Relaxed crystal structures

Cs4ThO4 (P42/nmc), relaxed in r2SCAN:
{"group": "P4_2/nmc", "origin": 2, "cell": {"a": 8.466, "c": 6.854}, "sites": [["Cs", "8g", 0.25, 0.038, 0.6432], ["Th", "2a", 0.75, 0.25, 0.75], ["O", "8g", 0.25, 0.541, 0.0607]]}

Cs4ThO4 (C2/m), relaxed in r2SCAN:
{"group": "C2/m", "cell": {"a": 12.778, "b": 8.585, "c": 12.446, "beta": 115.56}, "sites": [["Th", "4i", 0.0555, 0, 0.2898], ["O", "4i", 0.138, 0, 0.485], ["O", "4i", 0.1288, 0, 0.1569], ["O", "8j", 0.939, 0.1984, 0.2403], ["Cs", "4i", 0.3372, 0, 0.1448], ["Cs", "4i", 0.748, 0, 0.2746], ["Cs", "4g", 0, 0.2332, 0], ["Cs", "4h", 0, 0.2746, 0.5]]}

Cs4ThO4 (C2/m), relaxed in r2SCAN:
{"group": "C2/m", "cell": {"a": 13.88, "b": 3.829, "c": 10.213, "beta": 120.33}, "sites": [["Th", "2a", 0, 0, 0], ["O", "4i", 0.5721, 0, 0.9319], ["O", "4i", 0.1529, 0, 0.2385], ["Cs", "4i", 0.7929, 0, 0.1937], ["Cs", "4i", 0.6009, 0, 0.3856]]}

Cs4Th3O8 (R-3m), relaxed in r2SCAN:
{"group": "R-3m", "cell": {"a": 7.634, "c": 20.453}, "sites": [["Cs", "3a", 0, 0, 0], ["Cs", "9d", 0.5, 0, 0.5], ["Th", "9e", 0.5, 0, 0], ["O", "6c", 0, 0, 0.2729], ["O", "18h", 0.1941, 0.8059, 0.0521]]}

Cs4Th3O8 (C2/m), relaxed in r2SCAN:
{"group": "C2/m", "cell": {"a": 13.164, "b": 7.657, "c": 8.272, "beta": 122.61}, "sites": [["Cs", "2a", 0, 0, 0], ["Cs", "2d", 0, 0.5, 0.5], ["Cs", "4f", 0.25, 0.25, 0.5], ["Th", "2b", 0, 0.5, 0], ["Th", "4e", 0.25, 0.25, 0], ["O", "4i", 0.7213, 0, 0.1699], ["O", "4i", 0.2499, 0, 0.1622], ["O", "8j", 0.955, 0.2954, 0.1568]]}
